Relaxed structures: amorphous Zn41Sn26Al25Ga8 oxide

A learned potential made each cell by melting and quenching, and DFT then relaxed it at 0 K.

A cell of the glass, with its volume free (Al11Ga3O60Sn11Zn17), relaxed in r2SCAN+rVV10:
102
Lattice="10.6077 0 0 0 10.6077 0 0 0 10.6077" pbc="T T T"
O 2.315 5.846 0.184
O 7.809 1.233 0.305
Zn 8.723 4.578 0.285
O 8.732 8.38 0.383
Al 2.528 7.624 0.624
O 1.171 8.785 0.729
O 3.363 3.163 0.873
O 0.289 1.099 0.974
Ga 4.744 9.986 0.983
O 4.306 8.177 1.092
O 3.154 0.302 1.236
Zn 7.191 7.338 1.245
Al 3.083 4.802 1.401
Al 4.264 1.805 1.747
Zn 6.16 4.501 1.683
O 7.881 5.51 1.747
Zn 10.169 8.348 1.827
O 4.59 5.53 1.981
Zn 7.153 1.484 2.117
O 5.588 0.25 2.347
O 10.364 6.341 2.251
O 9.414 3.11 2.382
O 2.596 7.216 2.369
O 5.712 2.793 2.454
Al 4.418 7.16 2.68
O 2.038 4.589 2.797
Sn 10.233 1.267 2.88
O 6.237 7.711 2.966
O 10.455 9.842 3.09
Sn 9.226 4.916 3.204
Ga 1.32 6.221 3.215
O 8.34 0.901 3.516
O 3.52 1.804 3.533
Zn 5.553 9.66 3.901
Zn 2.502 3.364 4.086
O 8.916 7.79 4.105
O 3.619 9.732 4.053
Al 7.362 7.047 4.237
O 1.016 1.814 4.286
Zn 5.192 2.215 4.299
O 7.588 5.276 4.317
O 4.062 7.273 4.448
O 1.219 7.375 4.638
Al 2.691 0.531 4.663
O 10.59 4.779 4.725
Al 2.683 8.46 4.907
Sn 10.308 8.967 4.936
Al 7.858 1.042 5.23
O 1.498 9.897 5.293
O 6.538 10.328 5.414
O 6.518 2.289 5.508
Zn 6.66 4.204 5.703
O 9 2.366 5.823
O 6.691 7.399 5.785
Sn 0.292 3.073 5.947
O 4.734 4.988 5.867
O 2.269 3.655 5.965
O 9.032 10.235 6.075
O 3.569 0.884 6.23
Zn 0.455 6.143 6.211
Sn 4.815 7.063 6.328
O 3.076 8.129 6.626
Zn 7.399 8.966 6.698
O 10.582 7.982 6.762
Zn 5.264 0.2 6.91
O 0.525 1.693 7.33
Sn 3.54 4.434 7.38
O 10.369 4.56 7.413
O 7.243 4.859 7.354
Zn 2.137 0.666 7.509
Zn 9.194 1.459 7.609
O 1.989 5.966 7.608
O 5.46 8.787 7.593
Zn 10.134 9.65 7.762
Al 8.746 4.492 8.07
Ga 1.809 7.922 8.051
O 4.68 6.165 8.206
O 6.863 0.654 8.254
O 8.37 8.614 8.443
O 4.83 3.1 8.496
O 1.311 9.712 8.52
O 8.478 2.88 8.792
O 2.48 3.77 8.947
Zn 6.351 5.311 9.006
O 9.608 0.303 9.236
Sn 1.03 5.145 9.302
O 8.702 5.768 9.307
O 0.348 7.098 9.287
O 2.578 1.175 9.355
Sn 5.014 7.948 9.374
Sn 6.541 2.275 9.462
Al 9.218 7.411 9.475
O 3.056 8.152 9.544
Al 3.582 2.548 9.784
Sn 7.857 10.089 9.811
O 6.338 6.809 10.226
Zn 9.793 2.096 10.29
O 5.997 9.524 10.294
O 10.484 3.948 10.396
O 6.759 3.992 10.462
Sn 1.595 10.538 10.527
O 5 1.561 10.59

A cell of the glass, with its volume free (Al10Ga4O60Sn11Zn17), relaxed in r2SCAN+rVV10:
102
Lattice="10.7003 0 0 0 10.7003 0 0 0 10.7003" pbc="T T T"
O 1.55 0.576 0.053
Zn 1.893 2.572 0.157
Zn 3.032 6.033 0.19
Zn 9.285 2.63 0.307
Zn 7.764 10.539 0.552
Zn 4.758 1.076 0.763
Zn 6.303 8.31 0.884
O 6.156 6.284 0.982
O 1.082 8.623 1.017
O 1.187 5.642 1.097
Zn 9.794 8.519 1.072
O 8.197 1.557 1.309
O 8.505 4.427 1.26
Ga 2.205 10.068 1.299
O 4.091 10.024 1.45
O 8.006 8.862 1.724
O 3.19 7.106 1.776
O 1.745 2.911 2.066
Al 1.346 7.259 2.104
O 4.614 4.459 2.29
Al 0.99 4.492 2.423
O 10.224 6.938 2.397
O 4.328 1.752 2.597
Sn 4.877 6.389 2.577
O 5.808 8.138 2.833
Al 8.566 4.466 3.018
O 6.635 10.673 2.971
Ga 7.953 1.388 3.106
Zn 0.91 1.403 3.194
O 2.077 10.533 3.168
O 9.794 0.862 3.418
Sn 3.398 3.33 3.412
O 10.273 4.067 3.373
Al 7.313 9.008 3.401
Sn 4.605 10.612 3.367
O 2.199 5.013 3.605
O 1.293 7.886 3.848
O 7.796 3.113 3.901
O 8.214 5.93 3.995
O 9.03 9.011 4.196
Sn 9.93 7.201 4.367
O 3.785 9.164 4.465
O 4.545 6.451 4.585
O 1.699 2.54 4.727
Al 2.013 9.295 4.685
O 7.793 0.914 5.137
O 4.468 3.447 5.134
Zn 2.208 6.456 5.07
O 6.596 8.915 5.135
Sn 9.657 0.004 5.244
O 5.114 0.629 5.229
Sn 0.165 3.846 5.426
O 0.366 5.833 5.402
Ga 4.934 8.111 5.469
O 0.884 10.373 5.544
Al 8.136 2.658 5.68
Al 4.703 5.085 5.761
Al 7.968 5.742 5.759
O 9.913 2.052 5.985
O 8.877 4.266 6.124
O 6.335 5.447 6.206
O 2.256 8.168 6.201
Ga 6.754 10.431 6.178
Zn 1.613 1.323 6.334
O 8.943 7.092 6.298
O 3.208 5.592 6.511
Sn 4.83 1.99 6.647
O 6.811 2.699 6.888
O 8.767 10.153 7.003
O 1.099 3.602 7.284
O 4.967 8.131 7.253
O 3.163 1.243 7.426
O 5.949 0.438 7.695
O 4.458 3.724 7.796
Zn 6.463 4.35 7.87
Zn 9.838 7.009 8.007
Sn 2.536 4.775 8.14
O 0.823 0.832 8.238
Sn 2.17 8.072 8.161
O 0.234 8.641 8.33
Zn 10.522 2.615 8.383
O 1.085 6.184 8.583
Al 5.255 7.279 8.725
Sn 9.912 10.371 8.663
O 6.38 5.967 8.899
Zn 7.104 1.619 8.963
O 3.071 9.662 9.01
Al 2.455 0.628 9.083
O 9.025 1.566 9.076
O 3.543 6.76 9.091
Zn 5.074 10.063 9.087
O 9.084 6.061 9.628
Zn 4.71 3.325 9.796
O 6.657 3.504 9.801
O 5.773 8.481 9.837
O 3.638 1.728 9.99
O 2.962 4.27 10.053
O 0.15 3.388 10.212
Zn 0.054 5.368 10.234
O 9.131 9.591 10.249
O 6.19 0.54 10.337
Sn 7.419 5.313 10.517

A cell of the glass, with its volume free (Al11Ga3O61Sn11Zn18), relaxed in r2SCAN+rVV10:
104
Lattice="10.8554 0 0 0 10.8554 0 0 0 10.8554" pbc="T T T"
O 10.31 3.376 0.137
O 6.539 6.628 0.2
O 7.734 9.278 0.508
O 4.118 1.45 0.563
O 0.488 5.78 0.627
Zn 9.491 5.261 0.675
Zn 8.59 2.733 0.894
Zn 1.206 3.857 0.893
O 4.378 9.518 0.855
O 0.716 8.113 0.979
O 3.303 6.803 1.053
Sn 4.087 4.761 1.339
Zn 0.75 9.895 1.399
O 8.062 4.438 1.644
Al 4.752 0.167 1.671
O 6.537 0.444 1.655
Al 7.046 5.841 1.672
Al 1.583 6.709 1.737
O 1.559 2.037 1.981
Zn 4.533 7.933 1.962
O 9.326 1.42 2.175
O 2.167 4.904 2.329
O 8.265 6.997 2.305
Zn 7.407 8.796 2.371
O 5.468 5.768 2.458
O 4.385 3.297 2.626
Ga 7.84 0.707 2.971
Al 3.087 2.179 2.951
Ga 0.132 1.248 3.066
O 3.887 0.591 3.177
O 0.654 10.341 3.195
O 5.658 8.623 3.279
O 1.531 7.07 3.504
O 10.442 4.924 3.724
O 8.054 9.929 3.816
Sn 9.068 6.34 4.021
Zn 5.557 4.923 4.183
Sn 1.771 5.173 4.266
O 2.357 2.947 4.413
Zn 0.924 8.738 4.408
O 7.442 1.389 4.626
O 7.244 5.973 4.684
O 9.819 8.011 4.716
O 10.657 1.793 4.794
Zn 6.128 7.642 4.795
Zn 3.892 10.575 4.939
O 3.677 5.232 5.062
Zn 10.243 3.595 5.218
O 5.621 3.483 5.445
O 2.504 9.379 5.448
Sn 7.5 10.448 5.711
Ga 7.158 2.66 5.89
Sn 3.697 3.165 5.862
O 0.884 4.737 6.021
O 8.518 3.846 6.088
O 5.56 10.292 6.066
Zn 0.109 0.741 6.313
O 5.131 7.151 6.308
O 3.733 1.265 6.372
O 7.452 8.371 6.478
O 9.322 10.344 6.553
O 0.527 7.971 6.725
Sn 9.455 8.298 6.782
Al 3.953 5.989 6.904
O 9.621 6.23 6.916
O 2.441 6.78 7.005
Al 0.719 6.169 7.086
O 7.027 1.355 7.25
O 3.565 4.317 7.424
Al 8.458 5.019 7.435
Sn 2.276 8.85 7.388
O 1.097 10.543 7.621
Al 6.236 7.39 7.652
Sn 5.053 0.532 7.788
O 10.277 1.751 8.031
O 7.026 5.813 7.967
O 3.893 9.743 8.286
O 4.604 6.454 8.647
Zn 8.218 1.968 8.729
O 8.854 3.906 8.745
O 0.543 5.458 8.743
O 4.77 2.265 8.806
O 9.934 8.753 8.869
Sn 10.816 3.478 9.048
Sn 10.562 10.732 9.047
Zn 3.297 3.513 9.102
O 6.58 8.377 9.054
O 1.873 7.966 9.303
O 1.672 2.528 9.427
Zn 5.997 5.363 9.582
O 5.901 0.118 9.672
O 8.811 0.35 9.769
Zn 3.118 6.568 9.863
Zn 4.938 9.221 9.897
Sn 0.117 7.302 10.031
O 9.064 6.749 10.286
Al 5.458 2.213 10.437
Al 7.646 7.835 10.352
O 7.225 2.016 10.596
O 2.827 4.616 10.612
O 0.86 0.02 10.657
Al 7.348 0.091 10.75
Zn 2.251 1.307 10.847
O 5.424 3.998 10.816

A cell of the glass, with its volume free (Al10Ga4O60Sn11Zn17), relaxed in r2SCAN+rVV10:
102
Lattice="10.6051 0 0 0 10.6051 0 0 0 10.6051" pbc="T T T"
O 2.603 1.41 0.34
Zn 4.732 5.548 0.292
Sn 3.317 8.483 0.412
Al 9.049 1.179 0.733
Sn 8.724 5.571 0.671
O 4.67 10.161 0.735
O 10.354 2.341 0.823
O 9.879 10.24 0.761
Al 6.543 7.638 0.919
O 7.319 9.251 0.971
O 7.334 4.163 1.084
O 5.656 2.063 1.301
Al 9.104 8.658 1.258
Sn 3.691 2.883 1.434
Ga 1.343 5.606 1.42
Zn 1.079 0.159 1.46
O 1.921 3.856 1.579
O 4.893 7.612 1.564
Sn 6.239 0.205 1.711
O 7.895 6.988 1.808
O 10.227 5.094 1.941
O 2.461 9.477 2.034
O 4.518 4.728 2.097
O 8.027 1.037 2.207
O 2.382 6.84 2.273
Sn 0.291 3.151 2.637
O 10.109 8.226 2.622
Zn 6.437 4.231 2.808
O 3.581 1.819 3.031
O 0.863 1.273 3.097
Sn 4.206 6.512 3.202
Zn 1.332 8.366 3.296
Zn 3.678 10.223 3.412
O 5.679 10.565 3.592
O 9.189 3 3.672
O 6.06 5.973 3.696
Al 8.073 1.713 3.85
O 6.617 2.731 4.231
Zn 9.618 7.322 4.199
O 0.828 4.215 4.292
O 4.077 8.254 4.335
Zn 4.771 1.955 4.439
Al 1.31 0.689 4.708
O 3.407 5.464 4.69
O 8.62 5.822 4.768
O 0.9 9.616 4.774
O 8.402 0.449 5.044
O 1.016 7.046 4.967
Zn 6.804 9.942 5.04
O 3.041 0.542 5.064
Zn 9.588 4.231 5.099
Al 1.704 5.468 5.102
Al 7.008 6.299 5.092
O 6.895 8.038 5.559
O 0.405 1.623 5.927
O 9.563 8.202 6.01
Zn 4.27 4.625 6.117
Zn 6.675 3.16 6.232
Al 0.74 8.463 6.157
O 6.307 5.135 6.277
Sn 4.397 8.511 6.293
O 4.684 2.706 6.355
O 5.344 10.291 6.506
O 1.854 4.863 6.741
Zn 3.78 0.943 6.754
Sn 9.553 0.529 6.885
Al 8.097 8.269 6.913
O 2.5 8.566 6.897
O 9.662 4.083 7.029
O 7.845 1.928 7.196
Zn 0.922 3.093 7.164
O 0.337 9.755 7.5
O 8.054 9.884 7.644
O 5.299 7.575 7.703
Zn 9.675 5.863 7.787
O 7.987 6.784 7.832
Zn 6.564 0.48 7.994
O 4.239 5.061 8.037
O 0.662 6.979 8.028
Sn 6.197 5.899 8.245
O 2.65 0.929 8.288
Ga 2.01 9.722 8.376
O 10.272 1.804 8.522
Zn 4.01 3.071 8.502
Sn 8.718 3.111 8.636
Sn 2.29 5.618 8.627
O 6.81 3.972 8.769
O 2.04 3.588 8.887
O 5.323 1.514 9.06
O 3.73 9.402 9.219
O 9.365 4.765 9.571
Al 0.362 7.542 9.703
Ga 3.926 0.55 9.845
Zn 1.093 2.291 9.959
O 3.456 6.698 10.005
O 7.926 1.826 10.108
O 1.424 8.88 10.065
O 6.387 6.458 10.206
O 4.518 3.686 10.332
O 1.05 6.011 10.287
Ga 6.373 2.984 10.419
O 9.428 7.519 10.486

A cell of the glass, with its volume free (Al11Ga3O60Sn11Zn17), relaxed in r2SCAN+rVV10:
102
Lattice="10.6717 0 0 0 10.6717 0 0 0 10.6717" pbc="T T T"
O 2.149 3.569 0.026
O 6.426 6.167 0.12
O 1.108 6.894 0.078
Zn 4.718 7.151 0.145
O 1.17 9.399 0.238
O 7.578 3.394 0.264
Sn 3.588 2.204 0.429
O 3.755 8.89 0.545
Zn 5.896 4.344 0.593
O 9.245 5.436 0.656
O 9.396 0.121 0.875
Zn 2.891 5.091 1.066
O 1.889 1.26 1.271
O 5.034 1.115 1.374
Zn 5.125 9.857 1.447
Zn 0.072 6.08 1.727
Sn 2.165 8.303 1.734
O 4.425 3.818 1.776
Sn 8.781 3.84 1.813
O 3.498 6.77 1.864
Zn 1.234 2.721 2.475
O 1.421 4.714 2.538
O 9.976 2.535 2.633
Zn 9.327 0.738 2.739
Ga 6.151 1.621 2.716
O 0.447 7.717 2.693
O 7.03 3.298 2.78
O 7.452 0.369 2.981
O 5.471 8.912 3.068
O 2.726 9.594 3.123
O 9.162 5.249 3.314
O 5.895 6.05 3.568
Zn 4.416 7.4 3.658
O 8.37 8.167 3.733
Ga 7.036 9.423 3.76
Sn 5.504 4.157 3.891
O 10.48 10.386 3.852
O 2.176 1.88 4.002
Al 2.27 5.029 4.061
Zn 7.655 6.403 4.096
O 5.217 2.049 4.262
O 2.836 6.609 4.398
Sn 10.25 8.43 4.42
Sn 1.752 10.669 4.469
O 3.631 4.024 4.559
Al 3.592 2.247 5.028
Sn 9.93 4.855 5.13
O 1.188 4.376 5.325
O 9.384 2.998 5.42
O 10.667 6.72 5.488
O 1.252 9.019 5.529
O 6.671 9.911 5.524
O 3.565 0.391 5.637
O 6.485 4.035 5.637
Zn 1.976 7.311 5.913
Zn 7.485 2.485 6.032
O 8.297 5.829 5.978
O 4.53 8.276 6.024
Al 4.945 9.963 6.044
O 9.375 8.892 6.33
O 0.895 0.911 6.396
O 8.56 0.938 6.619
Al 10.089 1.867 6.585
Al 8.018 9.957 6.69
O 3.281 2.708 6.824
Zn 2.234 4.395 6.957
Al 7.116 5.059 7.163
Zn 9.402 7.039 7.337
Al 4.423 7.147 7.336
O 2.79 6.397 7.408
Zn 0.429 9.498 7.362
O 5.511 5.773 7.496
O 5.307 0.077 7.618
Sn 2.675 0.987 7.67
O 7.203 3.396 7.933
O 10.095 2.873 8.043
O 2.303 9.746 7.965
O 7.562 9.192 8.214
O 0.468 7.532 8.393
O 1.15 4.741 8.543
O 8.208 5.921 8.524
O 4.618 8.086 8.819
Ga 5.826 9.413 8.834
Zn 5.715 1.629 8.889
Zn 4.607 4.786 8.864
O 1.384 1.61 9.093
Al 1.803 6.303 9.067
O 10.182 10.029 9.155
Sn 8.525 2.778 9.292
O 7.563 1.041 9.386
Al 0.822 3.283 9.447
O 3.82 0.847 9.526
Zn 3.091 9.542 9.632
O 4.958 3.189 9.794
O 3.408 5.892 9.875
Al 0.075 8.245 9.997
Sn 8.31 9.92 10.074
Al 8.118 6.374 10.247
O 9.004 7.968 10.414
O 10.178 2.672 10.561
O 6.412 9.516 10.603
Sn 0.455 0.646 10.651

A cell of the glass, with its volume free (Al11Ga3O61Sn11Zn18), relaxed in r2SCAN+rVV10:
104
Lattice="10.6249 0 0 0 10.6249 0 0 0 10.6249" pbc="T T T"
O 5.912 2.948 0.184
Sn 3.951 8.812 0.34
Zn 1.589 3.291 0.497
O 0.525 0.166 0.625
O 8.528 1.118 0.683
Ga 4.566 1.759 0.783
O 2.759 7.159 1.064
Zn 8.997 2.875 1.161
O 7.822 4.453 1.347
Sn 9.446 9.989 1.446
Al 10.533 6.139 1.565
Al 6.048 3.919 1.725
O 1.259 4.959 1.729
O 5.461 5.626 1.67
O 2.789 9.842 1.755
O 10.404 7.94 1.89
Al 1.553 0.449 2.031
O 5.059 8.461 2.001
O 4.237 3.449 2.115
Zn 3.243 5.211 2.064
O 1.983 2.103 2.157
Zn 1.697 8.21 2.282
O 4.8 1.119 2.559
O 9.678 2.914 2.986
O 9.568 5.621 2.954
O 8.251 10.556 2.981
O 6.878 3.102 3.124
O 0.32 10.465 3.094
Zn 0.809 3.61 3.259
Sn 5.668 6.925 3.261
Zn 4.298 9.84 3.305
Al 3.409 2.286 3.372
O 7.394 7.919 3.449
Ga 8.389 4.282 3.634
O 3.851 5.982 3.701
Zn 9.231 7.313 3.711
Zn 9.472 1.285 4.027
Sn 6.283 1.437 4.012
O 2.916 0.557 4.248
O 1.929 8.259 4.216
O 2.372 3.427 4.27
Al 7.729 9.46 4.305
O 6.657 5.378 4.376
O 6.01 10.138 4.403
O 9.54 8.985 4.712
O 4.7 8.034 4.877
O 4.685 2.363 4.972
Sn 0.849 9.793 4.962
O 7.861 1.409 5.206
O 9.323 4.081 5.331
Sn 2.95 6.827 5.255
Zn 5.333 4.204 5.446
O 0.054 0.924 5.527
O 1.279 5.653 5.495
O 9.031 6.639 5.718
Ga 3.469 1.051 6.001
Al 10.249 5.41 6.03
Zn 2.321 4.02 6.051
O 7.614 9.07 6.101
Zn 7.334 5.814 6.274
O 3.884 5.225 6.445
Zn 8.444 2.709 6.488
Al 9.201 8.264 6.452
Sn 5.686 8.818 6.478
O 0.369 8.553 6.621
O 2.093 10.422 6.617
O 6.842 3.926 6.821
O 4.788 10.619 6.857
O 2.272 2.32 7.048
Al 0.736 1.292 7.097
O 5.957 6.899 7.119
O 3.225 7.627 7.132
O 9.914 2.258 7.743
O 10.401 5.39 7.779
Al 4.467 6.308 7.871
Sn 1.813 8.896 7.972
O 8.988 7.715 8.137
O 4.891 2.246 8.253
O 0.477 0.204 8.535
O 6.146 9.178 8.488
O 7.427 1.444 8.647
Sn 5.627 0.43 8.712
Zn 3.32 3.286 8.781
Sn 6.447 3.44 8.79
Zn 10.359 3.878 8.875
O 4.995 4.901 8.942
Al 10.208 6.745 8.894
O 1.097 7.526 9.223
O 8.151 4.318 9.262
Zn 7.654 8.384 9.375
O 2.964 9.696 9.393
Sn 9.361 0.985 9.48
O 1.987 4.468 9.491
O 4.166 7.231 9.514
Zn 1.86 0.587 9.901
Zn 2.372 6.244 10.01
O 8.977 9.578 10.138
O 3.023 2.022 10.35
O 10.428 2.715 10.37
O 7.216 6.868 10.437
O 9.872 5.995 10.529
Zn 5.457 6.158 10.46
O 5.065 0.049 10.61
Al 8.175 5.454 10.588
